Relaxed crystal structures

LiBO2 (P21/c), relaxed in r2SCAN:
{"group": "P2_1/c", "cell": {"a": 5.958, "b": 4.351, "c": 5.728, "beta": 93.93}, "sites": [["Li", "4e", 0.3705, 0.085, 0.1609], ["B", "4e", 0.115, 0.5752, 0.2696], ["O", "4e", 0.0806, 0.8953, 0.2529], ["O", "4e", 0.3219, 0.469, 0.3094]]}

Li8B2O7 (P2), relaxed in r2SCAN:
{"group": "P2", "cell": {"a": 5.269, "b": 3.198, "c": 9.566, "beta": 99.64}, "sites": [["O", "1a", 0, 0, 0], ["O", "1c", 0.5, 0.5443, 0], ["O", "1d", 0.5, 0.0357, 0.5], ["O", "2e", 0.704, 0.0808, 0.2934], ["O", "2e", 0.2932, 0.3969, 0.2938], ["B", "2e", 0.5024, 0.1776, 0.3634], ["Li", "2e", 0.699, 0.0459, 0.0605], ["Li", "2e", 0.1641, 0.4975, 0.0885], ["Li", "2e", 0.0675, 0.9239, 0.324], ["Li", "2e", 0.5737, 0.5817, 0.2]]}

Li5AgO4 (C2/m), relaxed in r2SCAN:
{"group": "C2/m", "cell": {"a": 5.931, "b": 3.096, "c": 20.067, "beta": 93.05}, "sites": [["O", "4i", 0.1841, 0, 0.0657], ["O", "4i", 0.5524, 0, 0.1972], ["O", "4i", 0.9036, 0, 0.3256], ["O", "4i", 0.7407, 0, 0.4519], ["Ag", "4i", 0.3411, 0, 0.3971], ["Li", "4i", 0.8409, 0, 0.0326], ["Li", "4i", 0.5273, 0, 0.0988], ["Li", "4i", 0.209, 0, 0.1641], ["Li", "4i", 0.8955, 0, 0.229], ["Li", "4i", 0.5905, 0, 0.2988]]}

Li8Ag3O8 (Pmm2), relaxed in PBE:
{"group": "Pmm2", "cell": {"a": 6.719, "b": 3.284, "c": 9.715}, "sites": [["O", "2e", 0.2233, 0, 0], ["Ag", "2f", 0.2462, 0.5, 0.1314], ["O", "2e", 0.2648, 0, 0.2744], ["Li", "2f", 0.2564, 0.5, 0.4007], ["Li", "1a", 0, 0, 0.3478], ["Li", "1c", 0.5, 0, 0.4032], ["O", "1b", 0, 0.5, 0.4737], ["O", "1d", 0.5, 0.5, 0.5153], ["Li", "2f", 0.2443, 0.5, 0.6325], ["Li", "1a", 0, 0, 0.5814], ["Li", "1c", 0.5, 0, 0.6821], ["O", "2e", 0.2123, 0, 0.7114], ["Ag", "1a", 0, 0, 0.859]]}

Na5AgO4 (Cmcm), relaxed in PBE:
{"group": "Cmcm", "cell": {"a": 4.064, "b": 38.712, "c": 4.042}, "sites": [["Ag", "4c", 0, 0.0312, 0.25], ["O", "4c", 0, 0.9782, 0.25], ["O", "4c", 0, 0.0819, 0.25], ["Na", "4c", 0, 0.8947, 0.25], ["Na", "4c", 0, 0.6063, 0.25], ["O", "4c", 0, 0.3562, 0.25], ["Na", "4c", 0, 0.8222, 0.25], ["Na", "4c", 0, 0.6785, 0.25], ["O", "4c", 0, 0.2145, 0.25], ["Na", "4c", 0, 0.7503, 0.25]]}

Li5AgO3 (R-3m), relaxed in PBE:
{"group": "R-3m", "cell": {"a": 3.235, "c": 60.009}, "sites": [["O", "3a", 0, 0, 0], ["O", "3b", 0, 0, 0.5], ["O", "6c", 0, 0, 0.2885], ["O", "6c", 0, 0, 0.4228], ["Ag", "6c", 0, 0, 0.4668], ["Li", "6c", 0, 0, 0.3221], ["Li", "6c", 0, 0, 0.0336], ["Li", "6c", 0, 0, 0.3892], ["Li", "6c", 0, 0, 0.2546], ["Li", "6c", 0, 0, 0.1009]]}
